Relaxed surfaces of TiCuIn (P63/mmc)

Miller indices refer to the conventional cell with roughly a = 4.5 Å, c = 5.7 Å. A slab's termination, or an adsorbate's site, needn't be the most stable one. Unless it was free, the lattice is the bulk crystal's, which may come from another functional.

A (10-11) slab (16 Cu, 16 In and 16 Ti atoms), relaxed in r2SCAN:
48
Lattice="7.3507 0 0 2.6749 8.4716 0 0 0 27.5546" pbc="T T F"
In 2.185 3.986 7.603
Cu 3.237 1.537 7.909
Cu 4.408 5.377 7.919
In 4.717 7.834 8.423
In 7.011 4.77 8.921
In 5.705 0.567 8.961
Ti 0.969 1.907 9.134
Ti 2.305 6.415 9.12
Ti 4.447 3.26 9.242
Cu 7.29 7.023 10.352
Ti 3.3 1.126 10.535
Ti 4.692 5.693 10.523
Cu 6.319 2.673 10.64
Cu 2.308 3.94 10.624
Cu 3.513 8.238 10.847
In 2.171 6.265 11.921
In 1.05 2.081 12.064
Ti 7.049 4.783 12.077
Ti 5.721 0.516 12.166
In 4.433 3.262 12.315
In 5.907 7.455 12.52
Cu 4.495 5.552 13.491
Cu 3.3 1.321 13.599
Ti 3.332 8.201 13.734
Ti 2.013 4.118 13.822
Cu 6.72 2.527 13.957
Cu 8.201 6.767 14.066
In 6.788 4.864 15.036
In 5.587 0.585 15.242
Ti 4.299 3.332 15.391
In 1.619 1.767 15.492
Ti 5.646 7.536 15.479
In 3.173 6.055 15.635
Cu 1.831 4.082 16.709
Cu 3.701 1.174 16.916
Cu 3.035 8.38 16.933
Ti 6.72 2.722 17.021
Ti 8.003 6.626 17.033
Cu 5.404 5.297 17.203
Ti 5.573 0.588 18.315
Ti 1.7 1.94 18.422
Ti 3.039 5.905 18.437
In 4.315 3.281 18.595
In 5.683 7.549 18.635
In 7.98 4.485 19.134
Cu 6.784 2.311 19.648
Cu 8.288 6.942 19.637
In 3.159 8.334 19.953

A (10-12) slab (12 Cu, 12 In and 12 Ti atoms), relaxed in r2SCAN:
36
Lattice="4.4342 0 0 0 9.6764 0 0 0 27.1456" pbc="T T F"
In 2.217 7.877 7.319
Cu 0 3.159 7.702
Ti 0 0 7.854
In 2.217 1.9 7.913
Ti 2.217 4.903 7.894
Cu 0 6.797 8.196
Cu 2.217 9.607 9.678
In 0 4.765 9.807
Ti 0 1.754 9.977
Ti 2.217 6.618 10.026
Cu 2.217 3.643 10.407
In 0 8.539 10.492
In 2.217 1.628 11.973
Cu 0 6.497 12.029
Ti 2.217 8.397 12.444
Ti 0 3.522 12.459
Cu 0 0.638 12.831
In 2.217 5.461 12.773
Cu 2.217 3.404 14.315
In 0 8.257 14.372
Ti 2.217 0.519 14.687
Ti 0 5.321 14.701
Cu 2.217 7.221 15.116
In 0 2.413 15.172
Cu 0 0.398 16.739
In 2.217 5.179 16.653
Ti 0 7.1 17.119
Ti 2.217 2.287 17.168
In 2.217 8.953 17.339
Cu 0 4.111 17.468
Cu 2.217 6.922 18.95
In 0 2.141 19.232
Ti 2.217 4.041 19.292
Ti 0 8.816 19.251
Cu 2.217 0.883 19.444
In 0 5.841 19.827

A (11-24) slab (20 Cu, 20 In and 20 Ti atoms), relaxed in r2SCAN:
60
Lattice="7.6981 0 0 0 10.6311 0 0 0 25.7039" pbc="T T F"
In 1.399 2.405 7.368
In 6.299 7.72 7.368
Ti 0.15 5.152 7.523
Ti 7.548 10.468 7.523
Cu 6.52 2.535 7.698
Cu 1.178 7.851 7.698
In 5.085 4.642 8.268
In 2.613 9.957 8.268
Ti 3.979 1.914 8.642
Ti 3.719 7.23 8.642
Cu 2.537 4.422 8.654
Cu 5.161 9.737 8.654
Ti 7.635 3.728 9.777
Ti 0.063 9.044 9.777
Cu 1.298 0.943 9.867
In 6.426 1.005 9.9
In 1.273 6.321 9.9
Cu 6.4 6.259 9.867
Ti 3.807 0.236 10.938
Ti 3.891 5.551 10.938
In 2.53 2.899 10.994
Cu 5.109 2.883 11.048
Cu 2.589 8.199 11.048
In 5.168 8.214 10.994
Ti 0.016 2.088 12.279
Cu 1.276 4.721 12.277
In 6.413 4.742 12.255
Ti 7.682 7.403 12.279
Cu 6.423 10.036 12.277
In 1.285 10.058 12.255
Cu 2.574 1.294 13.426
In 5.134 1.272 13.45
Ti 3.833 3.927 13.425
In 2.564 6.588 13.45
Cu 5.125 6.609 13.426
Ti 3.865 9.242 13.425
In 1.319 3.116 14.711
Cu 6.438 3.132 14.656
Cu 1.26 8.447 14.656
In 6.379 8.431 14.711
Ti 7.656 0.463 14.766
Ti 0.042 5.779 14.766
In 5.122 5.009 15.804
Cu 2.551 5.071 15.837
In 2.576 10.325 15.804
Cu 5.147 10.387 15.837
Ti 3.912 2.286 15.927
Ti 3.786 7.602 15.927
Cu 1.312 1.593 17.05
Cu 6.386 6.908 17.05
Ti 7.568 4.1 17.061
Ti 0.13 9.416 17.061
In 6.462 1.373 17.437
In 1.236 6.688 17.437
Cu 5.027 3.479 18.006
Cu 2.671 8.794 18.006
Ti 3.7 0.861 18.181
Ti 3.999 6.177 18.181
In 2.45 3.609 18.336
In 5.249 8.925 18.336

A (10-13) slab (24 Cu, 24 In and 24 Ti atoms), relaxed in r2SCAN:
72
Lattice="8.8839 0 0 2.2441 12.9323 0 0 0 25.1513" pbc="T T F"
In 2.235 0.174 7.486
In 6.674 0.36 7.612
Ti 2.23 3.045 7.66
Cu 4.381 1.47 8.273
Cu 8.97 1.477 8.27
Ti 2.208 11.586 8.366
Ti 6.73 11.581 8.36
In 4.469 9.836 8.72
In 8.913 9.799 8.683
Cu 2.258 8.517 8.765
Cu 6.686 8.538 8.775
In 4.534 3.969 9.014
In 8.807 3.955 9.051
Ti 4.487 6.912 9.22
Ti 8.894 6.905 9.244
Cu 2.227 4.99 9.785
Ti 6.666 2.182 9.927
Ti 2.234 2.14 9.979
Cu 6.672 5.011 9.993
Cu 8.911 11.949 10.232
Cu 4.472 12.038 10.176
In 4.48 0.297 10.742
In 8.859 0.294 10.743
Ti 2.229 10.279 10.776
Ti 6.689 10.298 10.778
In 2.24 7.258 11.096
In 6.671 7.318 11.135
Cu 4.439 8.501 11.498
Cu 8.916 8.481 11.506
Ti 4.462 5.459 11.572
Ti 8.887 5.475 11.596
Cu 4.448 2.659 11.699
Cu 8.898 2.653 11.705
Ti 2.23 0.783 12.54
In 2.229 3.732 12.453
In 6.677 3.683 12.49
Ti 6.67 0.751 12.612
In 8.915 10.734 12.7
In 4.466 10.783 12.662
Cu 2.245 11.813 13.446
Cu 6.696 11.808 13.452
Cu 2.227 5.986 13.645
Ti 2.256 8.992 13.557
Ti 6.682 9.007 13.58
Cu 6.705 5.966 13.654
In 4.473 7.148 14.018
In 8.904 7.209 14.057
In 4.419 1.237 14.411
In 8.925 1.239 14.41
Ti 4.455 4.168 14.374
Ti 8.915 4.187 14.376
Cu 2.233 2.517 14.92
Cu 6.671 2.428 14.976
Cu 4.472 9.455 15.159
Ti 4.478 12.284 15.225
Ti 8.91 12.327 15.174
Cu 8.917 9.478 15.365
Ti 2.25 7.561 15.908
Ti 6.657 7.554 15.933
In 2.337 10.511 16.101
In 6.61 10.497 16.139
In 6.675 4.629 16.433
Cu 4.457 5.927 16.378
Cu 8.885 5.947 16.388
In 2.23 4.666 16.47
Ti 4.413 2.884 16.792
Ti 8.935 2.879 16.786
Cu 4.519 0.064 16.88
Cu 8.814 0.057 16.883
In 2.225 1.174 17.541
Ti 8.914 11.421 17.493
In 6.664 1.36 17.666

A (10-13) slab (24 Cu, 24 In and 24 Ti atoms), relaxed in r2SCAN:
72
Lattice="8.8839 0 0 2.2441 12.9323 0 0 0 25.1513" pbc="T T F"
Ti 2.227 1.651 7.676
Cu 8.916 11.429 7.909
Cu 4.472 11.868 7.911
In 4.596 0.103 7.986
In 8.745 0.107 7.973
In 6.718 7.266 8.313
In 2.201 7.254 8.378
Ti 2.296 10.179 8.435
Ti 6.642 10.175 8.438
Cu 8.902 8.755 8.577
Cu 4.465 8.463 8.947
Ti 4.513 5.675 9.192
Ti 8.866 5.662 9.197
Cu 4.415 2.424 9.275
Cu 8.944 2.425 9.275
In 6.681 3.683 9.466
In 2.238 3.81 9.589
Ti 6.672 0.747 9.898
Ti 2.235 0.738 9.976
In 4.469 10.661 10.289
In 8.902 10.608 10.386
Cu 2.235 11.88 10.659
Cu 6.694 11.882 10.666
Ti 6.679 8.869 10.844
Cu 2.242 6.028 10.937
Cu 6.695 5.968 10.895
Ti 2.257 8.889 10.86
Ti 4.491 4.17 11.468
Ti 8.869 4.168 11.484
In 4.479 7.093 11.728
In 4.478 1.244 11.824
In 8.871 1.242 11.819
In 8.904 7.091 11.754
Cu 2.23 2.431 12.295
Cu 6.675 2.417 12.354
Ti 4.472 12.382 12.543
Ti 8.916 12.358 12.608
Cu 4.469 9.392 12.798
Cu 8.913 9.378 12.856
In 2.272 10.567 13.333
In 6.665 10.564 13.327
In 2.239 4.718 13.397
In 6.664 4.715 13.423
Ti 2.275 7.64 13.667
Ti 6.652 7.638 13.684
Cu 8.901 5.78 14.214
Ti 4.464 2.939 14.308
Ti 8.886 2.92 14.292
Cu 4.449 5.84 14.256
Cu 2.269 12.86 14.492
Cu 6.693 12.859 14.485
In 2.241 1.201 14.766
In 6.674 1.147 14.862
Ti 8.908 11.07 15.175
Ti 4.471 11.061 15.254
In 8.905 7.998 15.562
In 4.462 8.125 15.685
Cu 2.2 9.383 15.877
Cu 6.728 9.384 15.876
Ti 2.277 6.146 15.954
Ti 6.63 6.133 15.959
Cu 6.678 3.345 16.205
Cu 2.241 3.054 16.575
Ti 4.502 1.633 16.714
Ti 8.847 1.629 16.716
In 4.425 4.542 16.839
In 8.942 4.554 16.774
Cu 2.228 0.379 17.242
In 2.398 11.701 17.179
In 6.547 11.705 17.166
Cu 8.916 12.873 17.24
Ti 8.917 10.158 17.475

A (10-13) slab (24 Cu, 24 In and 24 Ti atoms), relaxed in r2SCAN with the first 30 atoms held:
72
Lattice="8.8839 0 0 2.2441 12.9323 0 0 0 25.0075" pbc="T T F"
In 4.468 9.8 10.69
In 8.91 9.8 10.69
Ti 4.457 6.85 10.834
Ti 8.899 6.85 10.834
In 4.447 3.899 10.978
In 8.889 3.899 10.978
Cu 2.228 5.041 11.558
Cu 6.67 5.041 11.558
Ti 2.229 2.096 11.705
Ti 6.671 2.096 11.705
Cu 4.473 12.084 11.851
Cu 8.915 12.084 11.851
In 4.452 0.293 12.432
In 8.894 0.293 12.432
Ti 2.244 10.275 12.576
Ti 6.686 10.275 12.576
In 2.234 7.324 12.719
In 6.676 7.324 12.719
Cu 4.457 8.466 13.3
Cu 8.899 8.466 13.3
Ti 4.457 5.521 13.447
Ti 8.899 5.521 13.447
Cu 4.458 2.576 13.593
Cu 8.9 2.576 13.593
In 2.239 3.717 14.174
In 6.681 3.717 14.174
Ti 2.229 0.767 14.318
Ti 6.671 0.767 14.318
In 4.463 10.749 14.461
In 8.904 10.749 14.461
In 2.275 9.748 7.56
In 6.717 9.748 7.56
Ti 2.233 12.637 7.585
Ti 6.675 12.637 7.585
Cu 4.493 11.056 8.198
Cu 8.935 11.056 8.198
Ti 4.487 8.138 8.356
Ti 8.929 8.138 8.356
Cu 4.484 5.134 8.685
Cu 8.926 5.134 8.685
In 2.263 6.39 8.704
In 6.705 6.39 8.704
In 2.208 0.599 9.088
In 6.65 0.599 9.088
Ti 2.242 3.519 9.186
Ti 6.684 3.519 9.186
Cu 4.43 1.533 9.96
Cu 8.872 1.533 9.96
Ti 2.245 11.634 9.969
Ti 6.687 11.634 9.969
Cu 2.246 8.549 10.211
Cu 6.688 8.549 10.211
Cu 2.243 12.017 14.907
Cu 6.685 12.017 14.907
Cu 2.25 6.076 15.202
Cu 6.692 6.076 15.202
Ti 2.247 8.904 15.234
Ti 6.688 8.904 15.234
Ti 4.446 4.176 15.94
Ti 8.888 4.176 15.94
In 4.474 7.149 16.039
In 8.916 7.149 16.039
Cu 2.223 2.448 16.443
Cu 6.665 2.448 16.443
In 4.446 1.209 16.504
In 8.888 1.209 16.504
Ti 4.472 12.399 16.799
Ti 8.914 12.399 16.799
Cu 4.47 9.634 16.853
Cu 8.912 9.634 16.853
In 2.248 10.774 17.619
In 6.69 10.774 17.619
